Relaxed structures from a DFT study of interstitial H in amorphous In-Ga-Zn oxide (In:Ga:Zn = 2:1:2)

They can include metastable forms and reference structures, such as a clean host or a free molecule. Learned potentials proposed many of the starting structures, and made any amorphous part.

A periodic cell (Ga14HIn28O91Zn28, charge +1), relaxed in r2SCAN:
162
Lattice="12.7584 0 0 0 12.7584 0 0 0 12.7584" pbc="T T T"
O 3.125 8.426 0.079
Zn 4.388 10.16 0.133
O 3.702 1.847 0.156
Zn 11.188 2.927 0.195
Zn 4.492 6.916 0.206
In 0.535 5.669 0.27
In 8.342 5.392 0.408
O 9.089 0.406 0.494
Zn 10.187 10.644 0.537
Ga 0.61 11.897 0.527
O 10.806 8.62 0.635
In 5.768 2.687 0.676
O 9.543 3.788 1.021
In 7.302 9.205 1.132
O 6.076 11.027 1.108
Zn 12.593 9.014 1.382
O 11.699 11.723 1.355
O 1.614 2.885 1.482
O 8.189 7.19 1.473
O 0.882 7.274 1.609
O 1.846 12.678 1.674
O 11.351 1.94 1.961
O 4.07 6.495 1.968
O 7.005 1.787 2.094
In 9.042 1.858 2.073
O 12.329 4.864 2.056
O 3.646 10.194 2.054
O 4.518 3.405 2.165
In 2.718 8.19 2.211
O 9.02 10.017 2.191
In 3.165 1.735 2.326
Ga 11.383 0.225 2.638
Zn 0.11 3.062 2.608
Zn 10.435 4.493 2.616
In 9.859 8.074 2.574
O 1.021 9.971 2.706
Ga 2.297 11.28 2.73
Ga 4.74 5.072 2.896
O 6.585 5.237 3.123
O 6.267 8.796 3.108
In 5.352 10.836 3.095
Zn 12.502 6.632 3.167
Zn 7.136 7.035 3.247
O 4.378 0.21 3.26
O 11.716 8.54 3.339
O 9.721 0.292 3.513
O 10.488 6.135 3.536
Zn 8.721 11.327 3.487
Zn 6.182 1.017 3.633
O 9.332 3.243 3.782
O 6.943 11.937 3.987
O 12.547 12.475 3.996
O 3.053 8.085 4.249
Zn 7.566 4.052 4.302
In 12.277 10.312 4.259
O 8.617 7.756 4.372
O 3.046 2.169 4.51
O 2.481 11.537 4.528
O 12.47 2.666 4.566
O 3.978 4.995 4.585
O 0.684 6.27 4.844
O 6.451 2.493 4.956
Zn 2.706 6.365 4.997
O 10.242 10.707 4.975
Ga 3.267 0.38 5.058
O 4.898 10.19 5.127
Ga 9.731 6.356 5.246
Zn 6.075 8.587 5.16
Ga 0.181 0.973 5.301
Zn 0.166 4.49 5.299
In 2.865 9.714 5.465
In 10.377 2.898 5.553
In 4.571 3.254 5.564
Zn 9.255 9.154 5.648
Zn 9.808 12.508 5.571
O 8.279 5.29 5.677
O 0.687 9.522 5.844
H 2.114 3.186 5.916
In 6.335 11.502 6.022
O 4.792 0.276 6.11
O 11.143 4.784 6.083
Zn 12.684 7.607 6.065
O 1.685 0.611 6.243
O 10.671 7.723 6.157
O 7.423 9.676 6.165
O 11.325 0.853 6.329
O 8.083 0.004 6.452
O 1.6 3.793 6.485
Zn 7.354 1.97 6.601
O 2.506 6.662 6.921
O 5.693 7.54 6.997
O 9.015 2.758 7.061
O 5.743 4.196 7.138
In 7.118 5.805 7.324
O 3.854 2.301 7.599
O 3.007 9.673 7.595
Ga 2.064 5.086 7.764
O 8.488 7.412 7.883
Ga 4.872 0.569 7.959
Zn 2.096 1.299 8.023
Zn 11.497 4.789 7.974
In 0.836 9.822 7.954
Ga 11.68 0.318 8.129
O 12.64 7.981 8.079
In 7.053 8.944 8.144
In 3.809 7.68 8.162
Zn 10.625 7.792 8.158
O 5.702 11.533 8.17
O 6.549 1.357 8.368
O 12.24 11.343 8.487
In 8.034 12.369 8.523
Ga 4.734 3.63 8.581
O 8.502 10.388 8.627
O 0.555 5.059 8.748
O 0.341 1.292 8.765
O 10.042 0.517 8.941
Zn 9.548 2.545 8.86
O 3.521 4.983 8.888
O 3.422 0.143 9.128
O 10.474 6.001 9.089
O 11.192 3.412 9.317
In 3.919 10.772 9.335
O 7.441 5.471 9.406
O 5.078 8.922 9.426
Zn 0.442 6.81 9.542
Ga 8.797 6.763 9.759
O 2.436 7.378 9.86
O 1.609 10.173 9.901
O 10.268 8.386 10.065
O 5.37 3.281 10.231
O 7.582 8.218 10.298
In 6.905 1.87 10.431
In 0.052 2.613 10.383
In 9.104 10.009 10.536
O 8.818 2.534 10.644
In 12.662 11.293 10.595
O 7.896 12.558 10.603
Zn 10.694 4.793 10.671
Zn 3.144 5.721 10.665
Zn 6.281 4.922 10.802
O 2.054 2.446 10.918
Ga 5.877 8.054 10.884
O 5.001 6.418 11.138
In 9.84 0.618 11.224
In 3.083 0.501 11.337
O 10.688 11.315 11.282
In 1.678 8.696 11.435
O 4.002 11.329 11.38
O 0.099 7.179 11.464
O 9.48 6.102 11.56
O 11.587 1.55 11.696
Zn 10.915 7.659 11.74
O 1.073 12.646 11.665
O 12.192 4.262 11.879
O 6.076 1.103 12.134
O 2.441 5.012 12.308
O 8.334 10.358 12.404
O 0.51 10.133 12.538
Ga 2.412 3.182 12.58
O 6.623 4.432 12.64
O 5.74 8.574 12.627
In 7.271 12.262 12.706

A periodic cell (Ga14HIn28O91Zn28, charge +1), relaxed in HSE06:
162
Lattice="12.7584 0 0 0 12.7584 0 0 0 12.7584" pbc="T T T"
O 3.71 1.83 0.136
O 3.116 8.441 0.084
Zn 4.386 10.175 0.134
Zn 11.183 2.93 0.202
Zn 4.5 6.951 0.213
In 0.541 5.664 0.273
In 8.36 5.395 0.394
O 9.069 0.425 0.496
Zn 10.192 10.617 0.533
Ga 0.601 11.873 0.527
O 10.808 8.609 0.642
In 5.797 2.703 0.683
O 9.543 3.801 1.031
In 7.299 9.206 1.131
O 6.085 11.031 1.109
O 11.689 11.726 1.349
Zn 12.599 8.995 1.386
O 1.631 2.849 1.494
O 8.197 7.188 1.458
O 0.893 7.263 1.615
O 1.852 12.652 1.648
O 11.345 1.941 1.967
O 4.073 6.51 1.971
O 7.016 1.86 2.14
In 9.043 1.868 2.076
O 4.502 3.43 2.109
O 12.345 4.857 2.063
O 3.651 10.19 2.063
In 2.72 8.189 2.213
O 9.009 10.002 2.186
In 3.198 1.733 2.312
Ga 11.373 0.223 2.631
Zn 0.122 3.05 2.607
Zn 10.448 4.49 2.626
In 9.859 8.076 2.573
O 1.014 9.983 2.704
Ga 2.3 11.277 2.725
Ga 4.728 5.073 2.889
O 6.563 5.24 3.148
O 6.271 8.798 3.102
In 5.355 10.833 3.092
O 4.387 0.213 3.24
Zn 12.508 6.626 3.178
Zn 7.14 7.031 3.216
O 11.711 8.543 3.339
O 9.713 0.291 3.501
O 10.483 6.142 3.533
Zn 8.718 11.326 3.473
Zn 6.189 1.019 3.643
O 9.34 3.245 3.79
O 6.935 11.928 3.989
O 12.531 12.472 3.991
In 12.276 10.313 4.248
Zn 7.565 4.052 4.311
O 3.018 8.104 4.251
O 8.612 7.757 4.358
O 3.092 2.171 4.499
O 2.497 11.546 4.516
O 12.47 2.662 4.573
O 3.96 4.987 4.568
O 0.681 6.277 4.864
Ga 3.281 0.39 5.048
O 6.446 2.496 4.984
Zn 2.71 6.378 5.008
O 10.242 10.704 4.957
O 4.897 10.189 5.119
Ga 9.715 6.365 5.236
Zn 6.09 8.606 5.159
Ga 0.173 0.967 5.293
Zn 0.173 4.49 5.325
In 10.386 2.905 5.548
In 2.863 9.734 5.458
In 4.58 3.275 5.568
Zn 9.253 9.155 5.637
Zn 9.815 12.501 5.568
O 8.273 5.302 5.692
O 0.683 9.55 5.842
H 2.131 3.191 5.927
In 6.331 11.494 6.025
O 4.794 0.253 6.105
O 11.146 4.77 6.086
Zn 12.664 7.633 6.055
O 1.69 0.627 6.216
O 10.655 7.72 6.155
O 7.424 9.681 6.176
O 11.332 0.836 6.329
O 1.62 3.801 6.486
O 8.084 12.733 6.46
Zn 7.374 1.937 6.602
O 2.574 6.641 6.941
O 9.039 2.722 7.048
O 5.699 7.556 7.024
O 5.705 4.243 7.144
In 7.111 5.816 7.334
O 3.878 2.287 7.582
O 2.995 9.693 7.59
Ga 2.076 5.084 7.775
Ga 4.873 0.564 7.948
O 8.484 7.416 7.888
In 0.834 9.838 7.948
Zn 2.095 1.282 8.008
Zn 11.492 4.797 7.98
Ga 11.684 0.317 8.13
O 12.636 8.011 8.069
In 7.059 8.939 8.146
In 3.808 7.725 8.163
Zn 10.622 7.793 8.162
O 5.682 11.529 8.164
O 6.556 1.333 8.372
O 12.257 11.353 8.496
In 8.045 12.368 8.527
Ga 4.731 3.616 8.58
O 8.474 10.392 8.648
O 0.335 1.311 8.749
O 0.545 5.108 8.709
O 10.047 0.502 8.943
Zn 9.571 2.535 8.858
O 3.471 4.894 8.941
O 3.42 0.145 9.125
O 10.469 6.011 9.092
O 11.204 3.42 9.328
In 3.933 10.791 9.333
O 7.438 5.484 9.403
O 5.066 8.938 9.434
Zn 0.462 6.84 9.525
Ga 8.794 6.767 9.759
O 2.452 7.379 9.861
O 1.578 10.144 9.904
O 10.252 8.394 10.072
O 5.404 3.272 10.213
O 7.569 8.218 10.29
In 6.904 1.849 10.431
In 0.031 2.581 10.396
In 9.089 10.005 10.54
O 8.808 2.5 10.625
In 12.642 11.256 10.6
O 7.89 12.545 10.603
Zn 10.726 4.816 10.669
Zn 3.149 5.718 10.676
Zn 6.279 4.92 10.799
Ga 5.87 8.059 10.879
O 2.013 2.418 10.95
O 5.005 6.423 11.148
In 9.825 0.609 11.229
In 3.034 0.489 11.341
O 10.675 11.306 11.273
In 1.68 8.69 11.437
O 3.976 11.339 11.372
O 0.11 7.176 11.465
O 9.483 6.106 11.557
O 11.556 1.552 11.696
Zn 10.921 7.663 11.734
O 1.04 12.615 11.656
O 12.193 4.263 11.893
O 6.13 1.126 12.168
O 2.425 4.991 12.314
O 8.33 10.353 12.403
O 0.5 10.115 12.535
Ga 2.417 3.166 12.593
O 6.651 4.436 12.637
O 5.743 8.591 12.617
In 7.279 12.253 12.703

A periodic cell (Ga14HIn28O91Zn28, charge +1), relaxed in r2SCAN:
162
Lattice="12.7584 0 0 0 12.7584 0 0 0 12.7584" pbc="T T T"
O 3.692 1.743 0.069
O 3.176 8.371 0.129
Zn 11.247 2.973 0.24
Zn 4.538 6.864 0.203
Zn 4.408 10.064 0.151
In 0.622 5.648 0.322
In 8.395 5.363 0.381
O 9.005 0.363 0.535
Ga 0.576 11.845 0.486
Zn 10.19 10.566 0.576
In 5.773 2.661 0.692
O 10.828 8.557 0.684
O 9.587 3.799 1.058
O 6.094 10.898 1.101
In 7.339 9.081 1.155
O 1.587 2.816 1.385
O 11.69 11.671 1.359
O 8.221 7.086 1.548
Zn 12.615 8.953 1.466
O 1.848 12.599 1.645
O 0.922 7.229 1.703
O 4.041 6.449 1.943
In 9.094 1.839 2.039
O 11.343 1.912 1.959
O 12.316 4.856 2.041
O 4.453 3.346 2.123
O 3.641 10.151 2.091
In 3.125 1.633 2.203
O 9.02 9.94 2.205
O 7.06 2.146 2.323
In 2.754 8.145 2.26
Ga 11.359 0.185 2.608
Zn 0.15 3.066 2.587
In 9.899 8.01 2.601
Zn 10.449 4.466 2.704
Ga 2.267 11.216 2.743
O 1.011 9.923 2.809
Ga 4.635 5.021 2.876
O 4.521 0.11 3.108
O 6.264 8.685 3.123
In 5.412 10.703 3.079
O 6.453 5.211 3.226
Zn 12.532 6.56 3.243
Zn 7.178 6.939 3.321
O 11.72 8.504 3.418
O 9.682 0.263 3.462
Zn 8.764 11.262 3.498
Zn 6.283 0.933 3.618
O 10.541 6.096 3.656
O 9.237 3.241 3.797
Zn 7.277 3.624 3.831
O 6.969 11.881 3.978
O 12.495 12.466 3.987
O 3.112 8.074 4.3
In 12.258 10.303 4.321
O 3.1 1.921 4.426
O 8.642 7.755 4.393
O 12.558 2.761 4.459
O 3.788 4.944 4.503
O 2.501 11.557 4.549
Ga 3.651 0.188 4.8
O 0.664 6.212 4.934
O 6.203 2.377 5.014
Zn 2.653 6.376 5.046
O 10.228 10.75 4.968
O 4.911 10.19 5.113
Ga 12.623 1.084 5.208
Zn 6.031 8.522 5.173
Ga 9.763 6.508 5.321
H 2.009 1.537 5.426
Zn 0.302 4.352 5.459
In 2.89 9.705 5.516
Zn 9.76 12.598 5.529
In 4.273 3.299 5.613
Zn 9.293 9.209 5.695
In 9.776 3.514 5.765
O 8.474 5.256 5.781
O 0.731 9.549 5.885
O 1.485 0.978 6.086
Zn 12.729 7.585 6.13
O 7.454 9.611 6.095
In 6.394 11.431 6.05
O 4.763 0.082 6.237
O 11.284 4.805 6.25
O 10.684 7.838 6.283
O 11.214 0.825 6.369
O 8.053 0.003 6.464
O 1.866 3.843 6.579
Zn 7.15 1.907 6.651
O 5.673 7.504 6.928
O 2.475 6.76 6.96
O 5.66 4.199 7.086
O 8.715 2.765 7.288
In 7.06 5.784 7.254
O 3.777 2.348 7.638
Zn 1.73 2.155 7.654
O 3.093 9.683 7.664
Ga 2.046 5.184 7.811
O 8.391 7.37 7.897
Ga 4.642 0.712 7.965
In 0.898 9.858 7.989
Ga 11.663 0.347 8.133
Zn 11.546 4.896 8.122
O 12.748 7.971 8.086
In 7.072 9.02 8.118
In 3.855 7.648 8.201
O 6.042 11.06 8.181
Zn 10.745 8.014 8.314
O 6.398 1.16 8.385
O 12.282 11.402 8.482
In 8.101 12.247 8.51
O 0.244 1.516 8.634
Ga 4.727 3.698 8.591
O 8.759 10.282 8.57
O 0.596 5.077 8.905
O 3.574 5.091 8.894
O 10.03 0.533 9.001
Zn 9.485 2.564 8.998
O 10.52 6.221 9.183
O 3.57 12.714 9.204
In 4.205 10.698 9.34
O 11.068 3.543 9.434
O 7.398 5.334 9.356
O 5.201 8.761 9.473
Zn 0.533 6.886 9.606
Ga 8.719 6.602 9.668
O 2.513 7.39 9.928
O 1.469 10.076 9.967
O 10.885 8.861 10.144
O 5.338 3.196 10.215
In 6.782 1.678 10.424
In 12.743 2.623 10.392
O 7.783 8.14 10.369
In 9.175 9.966 10.547
In 12.467 11.029 10.603
O 7.837 12.427 10.583
O 8.653 2.433 10.725
Zn 3.199 5.731 10.708
Zn 6.319 4.78 10.828
Zn 10.813 4.949 10.776
O 1.999 2.359 10.865
Ga 6.042 7.925 10.906
O 5.104 6.325 11.163
In 2.943 0.357 11.251
In 9.786 0.63 11.276
O 3.978 11.19 11.396
O 10.603 11.382 11.409
O 9.487 6.162 11.549
O 0.177 7.142 11.542
In 1.734 8.699 11.499
O 0.943 12.525 11.587
O 11.522 1.599 11.714
Zn 11.013 7.725 11.719
O 12.264 4.271 11.908
O 6.167 1.041 12.277
O 2.499 4.945 12.306
O 8.344 10.231 12.408
Ga 2.422 3.107 12.495
O 5.809 8.467 12.629
O 0.512 10.046 12.639
O 6.655 4.394 12.683
In 7.28 12.097 12.668

A periodic cell (Ga14HIn28O91Zn28, charge +1), relaxed in HSE06:
162
Lattice="12.7584 0 0 0 12.7584 0 0 0 12.7584" pbc="T T T"
O 3.703 1.742 0.072
O 3.156 8.393 0.141
Zn 11.238 2.955 0.232
Zn 4.529 6.907 0.223
Zn 4.401 10.083 0.155
In 0.608 5.643 0.319
In 8.401 5.359 0.373
O 9 0.386 0.519
Ga 0.6 11.84 0.519
Zn 10.205 10.563 0.557
In 5.789 2.665 0.69
O 10.83 8.56 0.684
O 9.579 3.799 1.059
In 7.34 9.104 1.136
O 6.103 10.92 1.103
O 11.691 11.695 1.344
O 1.612 2.792 1.403
O 8.224 7.097 1.513
Zn 12.62 8.949 1.468
O 0.923 7.225 1.702
O 1.866 12.593 1.671
In 9.098 1.844 2.037
O 11.334 1.917 1.963
O 12.325 4.853 2.042
O 4.029 6.456 1.956
O 4.469 3.347 2.109
O 3.647 10.148 2.106
In 3.151 1.629 2.209
O 9.013 9.943 2.186
O 7.067 2.132 2.317
In 2.745 8.147 2.27
Ga 11.355 0.189 2.605
Zn 0.163 3.062 2.582
In 9.894 8.028 2.583
Zn 10.458 4.464 2.698
O 1.007 9.937 2.814
Ga 2.28 11.211 2.765
Ga 4.623 5.02 2.874
O 4.522 0.106 3.115
O 6.262 8.694 3.112
In 5.417 10.698 3.078
O 6.437 5.216 3.225
Zn 12.529 6.561 3.248
Zn 7.17 6.946 3.265
O 11.71 8.514 3.409
O 9.679 0.269 3.452
Zn 8.765 11.267 3.483
Zn 6.285 0.925 3.62
O 10.521 6.109 3.634
O 9.226 3.26 3.798
Zn 7.26 3.616 3.8
O 6.964 11.868 3.984
O 12.484 12.456 3.98
O 3.073 8.089 4.308
In 12.26 10.3 4.32
O 3.137 1.924 4.43
O 12.603 2.738 4.449
O 8.627 7.777 4.357
O 3.781 4.933 4.501
O 2.515 11.556 4.564
Ga 3.66 0.189 4.81
O 0.659 6.212 4.941
O 10.228 10.748 4.946
O 6.216 2.375 5.018
Zn 2.652 6.378 5.059
O 4.906 10.191 5.112
Ga 12.641 1.07 5.199
Zn 6.037 8.539 5.178
Ga 9.733 6.541 5.281
H 2.024 1.547 5.419
Zn 0.307 4.337 5.461
In 2.885 9.712 5.53
Zn 9.775 12.592 5.532
In 4.305 3.304 5.608
Zn 9.287 9.22 5.682
In 9.733 3.575 5.758
O 8.464 5.305 5.806
O 0.723 9.566 5.894
O 1.507 0.981 6.067
Zn 12.71 7.593 6.124
O 7.452 9.612 6.108
In 6.394 11.422 6.051
O 4.778 0.076 6.239
O 11.295 4.762 6.248
O 10.662 7.833 6.262
O 11.254 0.775 6.367
O 8.06 12.732 6.471
Zn 7.175 1.869 6.644
O 1.855 3.846 6.606
O 2.506 6.751 6.978
O 5.669 7.524 6.951
O 5.647 4.241 7.081
O 8.736 2.743 7.262
In 7.046 5.816 7.278
Zn 1.736 2.148 7.643
O 3.804 2.348 7.618
O 3.071 9.698 7.677
Ga 2.054 5.185 7.827
O 8.381 7.394 7.924
Ga 4.661 0.717 7.961
In 0.873 9.85 8
Ga 11.68 0.34 8.132
Zn 11.563 4.866 8.118
O 12.718 7.979 8.079
In 7.063 9.028 8.126
In 3.84 7.681 8.213
O 6.03 11.054 8.173
Zn 10.703 7.951 8.298
O 6.415 1.148 8.388
O 12.305 11.409 8.51
In 8.102 12.247 8.518
O 0.267 1.493 8.649
Ga 4.731 3.702 8.579
O 8.722 10.293 8.597
O 0.595 5.108 8.901
O 3.557 5.056 8.924
O 10.04 0.513 8.989
Zn 9.518 2.538 8.972
O 10.476 6.153 9.158
O 3.6 12.728 9.214
In 4.224 10.718 9.34
O 11.105 3.502 9.426
O 7.368 5.367 9.361
O 5.188 8.773 9.48
Zn 0.528 6.907 9.602
Ga 8.708 6.608 9.69
O 2.51 7.396 9.936
O 1.416 10.038 9.982
O 10.773 8.753 10.131
O 5.365 3.192 10.188
In 6.804 1.69 10.419
In 12.748 2.591 10.406
O 7.76 8.13 10.397
In 9.171 9.948 10.548
In 12.514 11.107 10.622
O 7.838 12.443 10.582
O 8.675 2.416 10.696
Zn 3.188 5.731 10.719
Zn 6.291 4.791 10.83
Zn 10.81 4.918 10.751
O 1.992 2.349 10.892
Ga 6.023 7.93 10.911
O 5.088 6.337 11.19
In 2.97 0.371 11.257
In 9.785 0.614 11.263
O 3.977 11.202 11.385
O 10.621 11.361 11.375
O 9.487 6.131 11.547
In 1.713 8.691 11.515
O 0.171 7.139 11.552
O 0.986 12.53 11.625
O 11.517 1.575 11.707
Zn 10.994 7.699 11.729
O 12.254 4.259 11.915
O 6.184 1.062 12.267
O 2.472 4.935 12.314
O 8.345 10.256 12.397
Ga 2.422 3.1 12.513
O 5.801 8.494 12.629
O 6.677 4.382 12.674
O 0.523 10.057 12.654
In 7.285 12.116 12.664

A periodic cell (Ga14HIn28O91Zn28, charge +1), relaxed in r2SCAN:
162
Lattice="12.7584 0 0 0 12.7584 0 0 0 12.7584" pbc="T T T"
O 3.647 1.767 0.023
O 3.184 8.36 0.109
Zn 4.429 10.07 0.138
Zn 11.26 2.995 0.242
Zn 4.561 6.858 0.187
In 0.619 5.678 0.315
In 8.383 5.378 0.376
O 9.031 0.411 0.527
Ga 0.554 11.857 0.455
Zn 10.192 10.583 0.587
In 5.798 2.665 0.701
O 10.822 8.574 0.691
O 9.608 3.834 1.052
In 7.351 9.094 1.146
O 6.112 10.91 1.098
O 1.54 2.848 1.37
O 11.692 11.682 1.374
O 8.223 7.102 1.544
Zn 12.619 8.961 1.452
O 1.844 12.614 1.604
O 0.931 7.243 1.696
O 4.105 6.456 1.943
O 11.366 1.925 1.976
In 3.09 1.67 2.142
In 9.107 1.891 2.055
O 4.425 3.367 2.065
O 12.335 4.869 2.067
O 3.663 10.157 2.072
O 7.099 2.134 2.244
In 2.782 8.134 2.233
O 9.026 9.956 2.227
Ga 11.363 0.197 2.621
Zn 0.128 3.086 2.625
In 9.888 8.017 2.631
Zn 10.445 4.5 2.696
Ga 2.284 11.231 2.69
O 4.675 0.205 2.797
O 1.026 9.941 2.785
Ga 4.69 5.004 2.864
O 6.296 8.712 3.104
In 5.421 10.719 3.076
O 6.5 5.189 3.228
Zn 12.535 6.583 3.239
Zn 7.166 6.943 3.306
O 11.731 8.512 3.405
O 9.693 0.265 3.484
Zn 8.741 11.274 3.511
Zn 6.446 1.029 3.623
O 10.537 6.116 3.643
H 4.322 0.44 3.67
O 9.34 3.227 3.841
O 6.946 11.927 3.996
O 12.541 12.478 3.983
O 3.211 1.792 4.35
Zn 7.508 3.945 4.299
O 3.106 8.048 4.27
In 12.276 10.306 4.291
O 8.634 7.715 4.419
O 3.792 4.893 4.474
O 2.627 11.544 4.469
O 12.482 2.742 4.564
O 0.673 6.242 4.928
O 6.301 2.422 5.03
Zn 2.684 6.347 5.03
O 10.256 10.725 4.984
O 4.943 10.156 5.097
Ga -0.001 1.033 5.243
Zn 6.121 8.543 5.16
Ga 9.748 6.365 5.339
Ga 2.961 0.303 5.409
In 4.331 3.234 5.547
Zn 0.287 4.426 5.481
In 2.923 9.684 5.474
Zn 9.756 12.532 5.547
In 10.27 3.016 5.683
O 8.308 5.225 5.68
Zn 9.305 9.149 5.686
O 0.758 9.578 5.851
In 6.32 11.479 6.046
Zn 12.711 7.616 6.114
O 7.482 9.683 6.089
O 11.187 4.811 6.194
O 4.569 0.044 6.292
O 1.424 0.655 6.325
O 11.19 0.941 6.303
O 10.67 7.759 6.275
O 8.048 0.009 6.455
O 1.811 3.839 6.566
Zn 7.266 1.961 6.657
O 2.497 6.753 6.937
O 5.675 7.549 6.923
O 5.635 4.223 7.061
O 8.885 2.796 7.16
In 7.036 5.811 7.232
Zn 1.718 2.156 7.601
O 3.767 2.354 7.592
O 3.097 9.725 7.634
Ga 2.021 5.19 7.795
O 8.383 7.386 7.869
In 0.904 9.925 7.945
Ga 4.675 0.745 7.991
Ga 11.652 0.403 8.123
Zn 11.461 4.959 8.08
O 12.748 8.041 8.06
In 7.076 9.049 8.097
In 3.847 7.688 8.177
O 6.037 11.111 8.175
Zn 10.751 8.069 8.304
O 6.435 1.207 8.353
O 12.268 11.458 8.442
In 8.094 12.259 8.504
O 0.167 1.644 8.572
Ga 4.699 3.717 8.556
O 8.763 10.299 8.573
O 0.533 5.141 8.842
O 3.52 5.071 8.898
O 10.015 0.57 8.968
Zn 9.447 2.625 8.956
O 3.606 0.006 9.246
O 10.517 6.298 9.188
O 7.401 5.349 9.33
In 4.195 10.73 9.338
O 11.018 3.622 9.424
O 5.195 8.798 9.456
Ga 8.703 6.633 9.648
Zn 0.524 6.936 9.578
O 2.513 7.42 9.9
O 1.449 10.102 9.935
O 10.918 8.942 10.146
O 5.33 3.21 10.172
O 7.774 8.178 10.34
In 6.763 1.688 10.421
In 12.707 2.708 10.358
In 9.166 10.003 10.554
In 12.424 11.007 10.57
O 7.838 12.443 10.582
O 8.632 2.457 10.68
Zn 3.192 5.763 10.695
O 1.946 2.395 10.84
Zn 6.315 4.787 10.798
Zn 10.795 5.009 10.78
Ga 6.035 7.952 10.884
O 5.105 6.344 11.131
In 2.905 0.374 11.255
In 9.782 0.672 11.257
O 3.917 11.171 11.396
O 10.594 11.426 11.409
O 9.461 6.207 11.541
O 0.181 7.178 11.523
In 1.751 8.737 11.477
O 0.905 12.529 11.553
O 11.512 1.655 11.686
Zn 11.022 7.771 11.713
O 12.244 4.323 11.909
O 6.126 1.04 12.256
O 2.488 4.975 12.293
O 8.358 10.26 12.422
Ga 2.39 3.137 12.465
O 5.819 8.481 12.613
O 0.504 10.054 12.623
O 6.655 4.403 12.651
In 7.299 12.144 12.694

A periodic cell (Ga14HIn28O91Zn28, charge +1), relaxed in HSE06:
162
Lattice="12.7584 0 0 0 12.7584 0 0 0 12.7584" pbc="T T T"
O 3.64 1.75 0.007
O 3.167 8.379 0.122
Zn 4.421 10.087 0.141
Zn 11.25 2.986 0.238
Zn 4.559 6.899 0.205
In 0.613 5.671 0.314
In 8.405 5.384 0.367
O 9.021 0.43 0.518
Ga 0.569 11.845 0.473
Zn 10.199 10.577 0.577
In 5.842 2.684 0.709
O 10.822 8.575 0.695
O 9.604 3.837 1.057
In 7.348 9.114 1.135
O 6.117 10.93 1.099
O 1.563 2.825 1.383
O 11.69 11.698 1.361
O 8.226 7.114 1.515
Zn 12.623 8.954 1.456
O 1.853 12.602 1.618
O 0.936 7.236 1.696
O 11.36 1.925 1.979
O 4.437 3.372 2.03
O 4.1 6.461 1.954
In 3.12 1.661 2.119
In 9.112 1.897 2.057
O 12.348 4.862 2.069
O 3.666 10.156 2.087
O 7.113 2.121 2.248
In 2.777 8.133 2.241
O 9.016 9.953 2.217
Ga 11.357 0.196 2.617
Zn 0.14 3.075 2.62
In 9.885 8.028 2.621
Zn 10.459 4.494 2.697
Ga 2.289 11.227 2.708
O 4.678 0.209 2.801
O 1.018 9.955 2.792
Ga 4.682 4.999 2.86
O 6.296 8.723 3.095
In 5.425 10.719 3.074
O 6.485 5.192 3.243
Zn 12.535 6.582 3.242
Zn 7.161 6.948 3.26
O 11.722 8.518 3.403
O 9.69 0.266 3.477
Zn 8.737 11.277 3.499
Zn 6.446 1.03 3.63
O 10.525 6.125 3.625
H 4.322 0.485 3.659
O 9.345 3.233 3.847
O 6.938 11.92 4.003
O 12.522 12.469 3.982
O 3.268 1.785 4.342
Zn 7.514 3.965 4.321
O 3.075 8.064 4.276
In 12.276 10.301 4.291
O 8.626 7.721 4.393
O 3.782 4.875 4.465
O 2.629 11.546 4.482
O 12.489 2.729 4.561
O 0.675 6.246 4.935
O 6.317 2.426 5.045
Zn 2.692 6.35 5.04
O 10.255 10.72 4.971
O 4.936 10.161 5.094
Ga 0.003 1.023 5.234
Zn 6.122 8.56 5.162
Ga 9.728 6.375 5.313
Ga 2.984 0.31 5.405
In 4.361 3.241 5.544
Zn 0.29 4.424 5.486
In 2.918 9.694 5.481
Zn 9.764 12.521 5.55
In 10.29 3.008 5.667
O 8.295 5.254 5.699
Zn 9.298 9.146 5.669
O 0.753 9.596 5.857
In 6.319 11.47 6.047
Zn 12.69 7.624 6.105
O 7.479 9.684 6.097
O 11.195 4.785 6.186
O 4.578 0.033 6.3
O 1.44 0.674 6.298
O 11.203 0.928 6.3
O 10.649 7.745 6.263
O 8.05 12.737 6.467
O 1.796 3.846 6.588
Zn 7.295 1.924 6.657
O 5.672 7.566 6.941
O 2.541 6.74 6.953
O 8.915 2.77 7.133
O 5.611 4.268 7.058
In 7.027 5.835 7.247
Zn 1.715 2.158 7.59
O 3.788 2.354 7.569
O 3.081 9.74 7.644
Ga 2.026 5.194 7.808
O 8.368 7.406 7.893
Ga 4.686 0.751 7.987
O 12.728 8.054 8.048
In 0.887 9.923 7.95
Ga 11.656 0.399 8.12
Zn 11.467 4.947 8.072
In 7.069 9.054 8.097
In 3.839 7.725 8.184
O 6.031 11.105 8.168
Zn 10.729 8.032 8.301
O 6.443 1.197 8.358
Ga 4.697 3.719 8.546
O 12.282 11.464 8.453
In 8.088 12.254 8.517
O 0.18 1.619 8.583
O 8.724 10.303 8.606
O 0.525 5.185 8.824
Zn 9.476 2.604 8.937
O 3.488 5.019 8.934
O 10.017 0.549 8.959
O 10.485 6.259 9.171
O 3.633 0.014 9.255
O 7.38 5.372 9.331
In 4.226 10.748 9.338
O 11.048 3.596 9.414
O 5.198 8.808 9.46
Zn 0.53 6.963 9.571
Ga 8.694 6.634 9.662
O 2.521 7.429 9.906
O 1.385 10.058 9.945
O 5.355 3.208 10.146
O 10.857 8.888 10.143
In 6.773 1.697 10.418
In 12.699 2.67 10.369
O 7.768 8.161 10.376
In 9.159 9.981 10.563
In 12.437 11.047 10.579
O 7.824 12.459 10.584
O 8.642 2.439 10.652
Zn 3.186 5.764 10.706
Zn 6.295 4.796 10.799
Zn 10.81 4.994 10.757
O 1.924 2.38 10.856
Ga 6.027 7.955 10.889
In 2.906 0.375 11.249
O 5.097 6.355 11.154
In 9.77 0.66 11.251
O 3.907 11.172 11.379
O 10.594 11.414 11.384
O 9.477 6.187 11.54
O 0.183 7.173 11.531
In 1.736 8.731 11.492
O 0.922 12.518 11.571
O 11.492 1.64 11.681
Zn 11.016 7.758 11.719
O 12.241 4.311 11.915
O 6.149 1.074 12.26
O 2.464 4.96 12.297
O 8.353 10.282 12.418
Ga 2.385 3.125 12.47
O 6.691 4.405 12.644
O 5.814 8.506 12.611
O 0.51 10.055 12.636
In 7.297 12.163 12.695
